Relaxed structures from a DFT study of Co(CH3N(CH2)CH2CH2N(CH3)CH3)Cl2 adsorbed on Si-terminated CoSi2(111)

They can include metastable forms and reference structures, such as a clean host or a free molecule. Learned potentials proposed many of the starting structures, and made any amorphous part.

A slab (C6Cl2Co49H15N2Si96), relaxed in rev-vdW-DF2 with the first 72 atoms held:
170
Lattice="13.1029 0 0 -6.5515 11.3475 0 0 0 30" pbc="T T F"
Si 4.368 0 6
Si 10.919 0 6
Si 1.092 1.891 6
Si 7.643 1.891 6
Si -2.184 3.783 6
Si 4.368 3.783 6
Si 1.092 5.674 6
Si 7.643 5.674 6
Si -2.184 7.565 6
Si 4.368 7.565 6
Si -5.46 9.456 6
Si 1.092 9.456 6
Co 2.184 0 6.772
Co 8.735 0 6.772
Co -1.092 1.891 6.772
Co 5.46 1.891 6.772
Co 2.184 3.783 6.772
Co 8.735 3.783 6.772
Co -1.092 5.674 6.772
Co 5.459 5.674 6.772
Co -4.368 7.565 6.772
Co 2.184 7.565 6.772
Co -1.092 9.456 6.772
Co 5.459 9.456 6.772
Si 0 0 7.544
Si 6.551 0 7.544
Si 3.276 1.891 7.544
Si 9.827 1.891 7.544
Si 0 3.783 7.544
Si 6.551 3.783 7.544
Si -3.276 5.674 7.544
Si 3.276 5.674 7.544
Si 0 7.565 7.544
Si 6.551 7.565 7.544
Si -3.276 9.456 7.544
Si 3.276 9.456 7.544
Si 2.184 0 9.088
Si 8.735 0 9.088
Si -1.092 1.891 9.088
Si 5.46 1.891 9.088
Si 2.184 3.783 9.088
Si 8.735 3.783 9.088
Si -1.092 5.674 9.088
Si 5.459 5.674 9.088
Si -4.368 7.565 9.088
Si 2.184 7.565 9.088
Si -1.092 9.456 9.088
Si 5.459 9.456 9.088
Co 0 0 9.861
Co 6.551 0 9.861
Co 3.276 1.891 9.861
Co 9.827 1.891 9.861
Co 0 3.783 9.861
Co 6.551 3.783 9.861
Co -3.276 5.674 9.861
Co 3.276 5.674 9.861
Co 0 7.565 9.861
Co 6.551 7.565 9.861
Co -3.276 9.456 9.861
Co 3.276 9.456 9.861
Si 4.368 0 10.633
Si 10.919 0 10.633
Si 1.092 1.891 10.633
Si 7.643 1.891 10.633
Si -2.184 3.783 10.633
Si 4.368 3.783 10.633
Si 1.092 5.674 10.633
Si 7.643 5.674 10.633
Si -2.184 7.565 10.633
Si 4.368 7.565 10.633
Si -5.46 9.456 10.633
Si 1.092 9.456 10.633
Si 6.56 0.004 12.184
Si 13.093 0.001 12.185
Si 3.267 1.892 12.187
Si 9.829 1.883 12.171
Si -0.003 3.775 12.177
Si 6.553 3.78 12.184
Si 3.272 5.673 12.189
Si 9.825 5.668 12.176
Si -0.005 7.554 12.182
Si 6.549 7.564 12.188
Si -3.279 9.454 12.187
Si 3.281 9.461 12.186
Co 4.376 0.002 12.938
Co 1.076 1.89 12.95
Co 4.371 3.781 12.938
Co 10.92 3.773 12.926
Co 1.083 5.666 12.943
Co 7.645 5.668 12.943
Co -2.185 7.555 12.941
Co 4.367 7.57 12.948
Co 1.089 9.443 12.928
Co 7.632 9.462 12.935
Co 10.922 0.007 12.964
Co 7.65 1.899 12.95
Si 2.18 0.001 13.687
Si 8.735 -0.001 13.682
Si 5.463 1.895 13.709
Si 2.174 3.779 13.702
Si 8.739 3.785 13.71
Si -1.095 5.666 13.711
Si 5.458 5.674 13.708
Si 2.18 7.555 13.709
Si 8.734 7.563 13.692
Si -1.092 9.452 13.702
Si 5.459 9.465 13.73
Si 12.008 1.883 13.759
Si -2.17 3.756 15.192
Si 4.379 3.785 15.248
Si 1.08 9.411 15.236
Si 4.383 0.001 15.251
Si 10.929 0.027 15.303
Si 1.055 1.877 15.279
Si 7.674 1.897 15.262
Si 1.066 5.655 15.262
Si 7.648 5.679 15.258
Si -2.183 7.555 15.254
Si 4.366 7.578 15.266
Si -5.477 9.488 15.253
Co 2.164 11.289 15.945
Co 2.195 0.01 15.971
Co 5.49 1.899 16.014
Co 2.188 3.767 15.992
Co 8.813 3.812 16.013
Co -1.146 5.612 16.014
Co 5.461 5.679 16.009
Co 2.171 7.53 16.011
Co -4.382 7.593 15.981
Co -1.091 9.437 16.003
Co 5.464 9.486 16.041
Co 11.968 1.93 16.095
Si 3.296 1.896 16.65
Si -3.273 9.461 16.645
Si 6.568 3.8 16.651
Si 3.282 5.657 16.689
Si -3.315 5.751 16.724
Si -0.015 7.542 16.671
Si 6.55 7.571 16.671
Si 3.264 9.422 16.68
Si -0.01 11.326 16.665
Si 0.058 0.005 16.824
Si 9.689 1.843 16.808
Si 0.072 3.79 16.777
Co -2.099 3.794 17.707
H 11.117 0.439 18.401
C 9.194 1.854 18.698
H 8.47 2.668 18.841
Cl 9.808 5.48 18.934
Cl -0.07 4.374 18.97
H 8.778 0.919 19.119
H 2.158 0.998 19.138
H -4.185 10.579 19.062
N -6.196 11.238 19.118
H 0.017 1.948 19.236
H 7.049 9.14 19.225
N 10.491 2.211 19.317
H 5.386 9.756 19.257
C 11.231 0.929 19.381
C 1.771 0.039 19.506
C 6.406 9.94 19.615
C -0.393 1.037 19.687
H 10.711 0.283 20.118
H 1.857 0.004 20.607
C 10.351 2.759 20.679
H 9.681 3.623 20.664
H 6.431 9.924 20.72
H -0.198 1.082 20.777
H -1.769 3.08 21.053
H 9.931 1.99 21.355

A slab (C6Cl2Co49H15N2Si96, net moment 0.6 μB), relaxed in rev-vdW-DF2 with the first 72 atoms held:
170
Lattice="13.1029 0 0 -6.5515 11.3475 0 0 0 30" pbc="T T F"
Si 4.368 0 6
Si 10.919 0 6
Si 1.092 1.891 6
Si 7.643 1.891 6
Si -2.184 3.783 6
Si 4.368 3.783 6
Si 1.092 5.674 6
Si 7.643 5.674 6
Si -2.184 7.565 6
Si 4.368 7.565 6
Si -5.46 9.456 6
Si 1.092 9.456 6
Co 2.184 0 6.772
Co 8.735 0 6.772
Co -1.092 1.891 6.772
Co 5.46 1.891 6.772
Co 2.184 3.783 6.772
Co 8.735 3.783 6.772
Co -1.092 5.674 6.772
Co 5.459 5.674 6.772
Co -4.368 7.565 6.772
Co 2.184 7.565 6.772
Co -1.092 9.456 6.772
Co 5.459 9.456 6.772
Si 0 0 7.544
Si 6.551 0 7.544
Si 3.276 1.891 7.544
Si 9.827 1.891 7.544
Si 0 3.783 7.544
Si 6.551 3.783 7.544
Si -3.276 5.674 7.544
Si 3.276 5.674 7.544
Si 0 7.565 7.544
Si 6.551 7.565 7.544
Si -3.276 9.456 7.544
Si 3.276 9.456 7.544
Si 2.184 0 9.088
Si 8.735 0 9.088
Si -1.092 1.891 9.088
Si 5.46 1.891 9.088
Si 2.184 3.783 9.088
Si 8.735 3.783 9.088
Si -1.092 5.674 9.088
Si 5.459 5.674 9.088
Si -4.368 7.565 9.088
Si 2.184 7.565 9.088
Si -1.092 9.456 9.088
Si 5.459 9.456 9.088
Co 0 0 9.861
Co 6.551 0 9.861
Co 3.276 1.891 9.861
Co 9.827 1.891 9.861
Co 0 3.783 9.861
Co 6.551 3.783 9.861
Co -3.276 5.674 9.861
Co 3.276 5.674 9.861
Co 0 7.565 9.861
Co 6.551 7.565 9.861
Co -3.276 9.456 9.861
Co 3.276 9.456 9.861
Si 4.368 0 10.633
Si 10.919 0 10.633
Si 1.092 1.891 10.633
Si 7.643 1.891 10.633
Si -2.184 3.783 10.633
Si 4.368 3.783 10.633
Si 1.092 5.674 10.633
Si 7.643 5.674 10.633
Si -2.184 7.565 10.633
Si 4.368 7.565 10.633
Si -5.46 9.456 10.633
Si 1.092 9.456 10.633
Si 6.555 0.002 12.185
Si 3.272 1.895 12.181
Si 9.835 1.899 12.186
Si 0.001 3.779 12.181
Si 6.555 3.78 12.184
Si 3.273 5.677 12.179
Si 9.824 5.672 12.187
Si 0.003 7.566 12.181
Si 6.544 7.56 12.187
Si -3.276 9.457 12.183
Si 3.278 9.455 12.185
Si 6.55 11.337 12.181
Co 4.364 0.012 12.929
Co 10.922 0.002 12.932
Co 1.088 1.876 12.93
Co 7.65 1.892 12.943
Co 4.371 3.787 12.933
Co 7.64 5.669 12.94
Co 4.36 7.568 12.943
Co 1.101 9.454 12.936
Co 7.644 9.45 12.939
Co -2.179 3.791 12.966
Co 1.09 5.678 12.958
Co -2.184 7.564 12.951
Si 8.745 0.003 13.715
Si -1.086 1.895 13.717
Si 5.464 1.897 13.713
Si 2.181 3.775 13.669
Si 8.736 3.787 13.724
Si -1.092 5.679 13.708
Si 5.446 5.677 13.714
Si 2.186 7.563 13.744
Si 8.727 7.561 13.707
Si -1.092 9.464 13.678
Si 5.458 9.456 13.713
Si -4.363 11.332 13.722
Si 4.359 0.03 15.244
Si 10.936 0.008 15.242
Si 1.113 1.83 15.238
Si 1.109 9.467 15.237
Si 7.652 1.894 15.258
Si -2.175 3.777 15.289
Si 4.375 3.78 15.254
Si 1.114 5.651 15.279
Si 7.618 5.669 15.252
Si -2.21 7.598 15.264
Si 4.353 7.562 15.262
Si -5.457 9.454 15.259
Co 2.196 3.742 15.937
Co -1.073 1.883 16.022
Co 5.47 1.903 16.019
Co 8.731 3.778 16.03
Co -1.08 5.696 15.989
Co 5.425 5.673 16.017
Co 8.724 7.569 16.01
Co -1.105 9.51 15.963
Co 5.465 9.456 16.012
Co -4.347 11.303 16.046
Co 2.196 11.343 16.022
Co 2.193 7.541 16.076
Si 9.787 5.685 16.637
Si -0.048 7.667 16.585
Si 6.561 0.02 16.669
Si 3.281 1.879 16.678
Si 9.839 1.883 16.707
Si 0.047 3.736 16.662
Si 6.544 3.796 16.715
Si 6.533 7.551 16.668
Si 3.31 9.478 16.659
Si -6.54 11.338 16.716
Si 3.237 5.63 16.83
Si -3.245 9.423 16.819
Co 1.013 6.746 18.232
Cl -0.234 4.731 18.705
H -0.572 9.423 18.713
H -2.179 7.412 18.77
H 1.502 9.304 18.774
H -5.303 9.44 18.948
N -3.195 9.255 18.998
Cl 3.086 5.507 19.059
H 8.408 7.765 19.084
H -2.051 11.053 19.124
C 1.54 8.3 19.208
H -3.813 11.251 19.219
C -4.543 8.798 19.416
C -2.185 8.252 19.488
C -2.973 10.62 19.537
C -0.788 8.845 19.624
N 0.306 7.857 19.77
H 2.433 8.098 19.81
H -2.545 7.862 20.457
H -4.629 8.86 20.515
H -0.729 9.527 20.492
H -2.923 10.595 20.639
H 1.217 6.536 21.129
C 0.336 7.187 21.078
H -0.562 6.567 21.199
H 0.38 7.935 21.89

A slab (C6Cl2Co49H15N2Si96, net moment 2.4 μB), relaxed in rev-vdW-DF2 with the first 72 atoms held:
170
Lattice="13.1029 0 0 -6.5515 11.3475 0 0 0 30" pbc="T T F"
Si 4.368 0 6
Si 10.919 0 6
Si 1.092 1.891 6
Si 7.643 1.891 6
Si -2.184 3.783 6
Si 4.368 3.783 6
Si 1.092 5.674 6
Si 7.643 5.674 6
Si -2.184 7.565 6
Si 4.368 7.565 6
Si -5.46 9.456 6
Si 1.092 9.456 6
Co 2.184 0 6.772
Co 8.735 0 6.772
Co -1.092 1.891 6.772
Co 5.46 1.891 6.772
Co 2.184 3.783 6.772
Co 8.735 3.783 6.772
Co -1.092 5.674 6.772
Co 5.459 5.674 6.772
Co -4.368 7.565 6.772
Co 2.184 7.565 6.772
Co -1.092 9.456 6.772
Co 5.459 9.456 6.772
Si 0 0 7.544
Si 6.551 0 7.544
Si 3.276 1.891 7.544
Si 9.827 1.891 7.544
Si 0 3.783 7.544
Si 6.551 3.783 7.544
Si -3.276 5.674 7.544
Si 3.276 5.674 7.544
Si 0 7.565 7.544
Si 6.551 7.565 7.544
Si -3.276 9.456 7.544
Si 3.276 9.456 7.544
Si 2.184 0 9.088
Si 8.735 0 9.088
Si -1.092 1.891 9.088
Si 5.46 1.891 9.088
Si 2.184 3.783 9.088
Si 8.735 3.783 9.088
Si -1.092 5.674 9.088
Si 5.459 5.674 9.088
Si -4.368 7.565 9.088
Si 2.184 7.565 9.088
Si -1.092 9.456 9.088
Si 5.459 9.456 9.088
Co 0 0 9.861
Co 6.551 0 9.861
Co 3.276 1.891 9.861
Co 9.827 1.891 9.861
Co 0 3.783 9.861
Co 6.551 3.783 9.861
Co -3.276 5.674 9.861
Co 3.276 5.674 9.861
Co 0 7.565 9.861
Co 6.551 7.565 9.861
Co -3.276 9.456 9.861
Co 3.276 9.456 9.861
Si 4.368 0 10.633
Si 10.919 0 10.633
Si 1.092 1.891 10.633
Si 7.643 1.891 10.633
Si -2.184 3.783 10.633
Si 4.368 3.783 10.633
Si 1.092 5.674 10.633
Si 7.643 5.674 10.633
Si -2.184 7.565 10.633
Si 4.368 7.565 10.633
Si -5.46 9.456 10.633
Si 1.092 9.456 10.633
Si 3.268 1.876 12.178
Si 9.835 1.879 12.186
Si -0.001 3.779 12.185
Si 6.55 3.774 12.185
Si 3.275 5.67 12.185
Si 9.817 5.683 12.185
Si -0.005 7.566 12.187
Si 6.548 7.564 12.183
Si 3.283 9.45 12.188
Si -3.289 9.454 12.183
Si 0.005 11.339 12.184
Si 6.554 11.334 12.175
Co 1.088 1.884 12.948
Co 7.654 1.88 12.935
Co 4.361 3.77 12.932
Co 10.912 3.792 12.925
Co 1.089 5.673 12.938
Co 7.636 5.671 12.94
Co -2.193 7.571 12.942
Co 4.369 7.559 12.946
Co 1.099 9.452 12.944
Co -2.18 11.337 12.932
Co 7.637 9.447 12.955
Co 4.375 11.333 12.958
Si 5.457 1.881 13.683
Si 12.005 1.889 13.669
Si 2.182 3.774 13.696
Si 8.73 3.778 13.702
Si -1.095 5.676 13.706
Si 5.457 5.668 13.701
Si 2.188 7.561 13.717
Si 8.726 7.561 13.726
Si 5.466 9.445 13.736
Si -1.092 9.451 13.707
Si -4.369 11.344 13.716
Si 2.189 11.338 13.722
Si 7.648 1.873 15.247
Si 4.359 3.771 15.248
Si 10.898 3.809 15.232
Si -2.189 11.321 15.25
Si 1.085 1.863 15.283
Si 1.084 5.677 15.25
Si 7.635 5.679 15.263
Si -2.195 7.566 15.259
Si 4.383 7.561 15.274
Si 1.094 9.447 15.262
Si -5.449 9.453 15.287
Si 4.393 11.325 15.294
Co 11.978 1.923 15.928
Co 2.197 0.001 16.017
Co 5.451 1.868 15.963
Co 2.173 3.766 15.985
Co 8.722 3.778 15.999
Co -1.1 5.686 16.009
Co 5.454 5.659 15.994
Co 2.185 7.556 16.018
Co 8.725 7.557 16.032
Co -1.096 9.439 16.003
Co 5.497 9.426 16.042
Co 2.191 11.331 16.027
Si -0.014 3.793 16.64
Si 6.534 3.753 16.633
Si 3.282 1.888 16.723
Si 9.816 1.898 16.665
Si 3.271 5.655 16.654
Si 9.825 5.662 16.673
Si 0.005 7.561 16.704
Si -3.288 9.443 16.744
Si 3.29 9.438 16.688
Si -0.007 11.34 16.678
Si 0.006 0.07 16.77
Si 6.564 7.487 16.847
H 6.003 9.549 18.478
Co -3.901 10.824 18.529
C -0.062 0.513 18.66
H 0.395 1.508 18.773
Cl 3.261 1.794 18.947
H 6.874 5.115 18.875
H 11.997 0.569 19.031
N 6.576 7.204 19.032
H 4.771 6.12 19.118
H 8.37 6.086 19.052
H 4.557 7.886 19.133
H -4.836 8.426 19.241
C 7.328 5.978 19.378
C 5.178 7.061 19.507
C 6.483 9.627 19.471
N -5.826 10.876 19.453
C 7.266 8.35 19.69
Cl -2.635 9.758 19.962
H 5.665 9.745 20.207
H 7.297 5.824 20.47
H 5.159 7.046 20.61
C 0.925 0.008 20.845
H 1.477 0.955 20.831
H 7.4 8.108 20.761
H -0.055 0.166 21.331
H -5.042 10.615 21.405
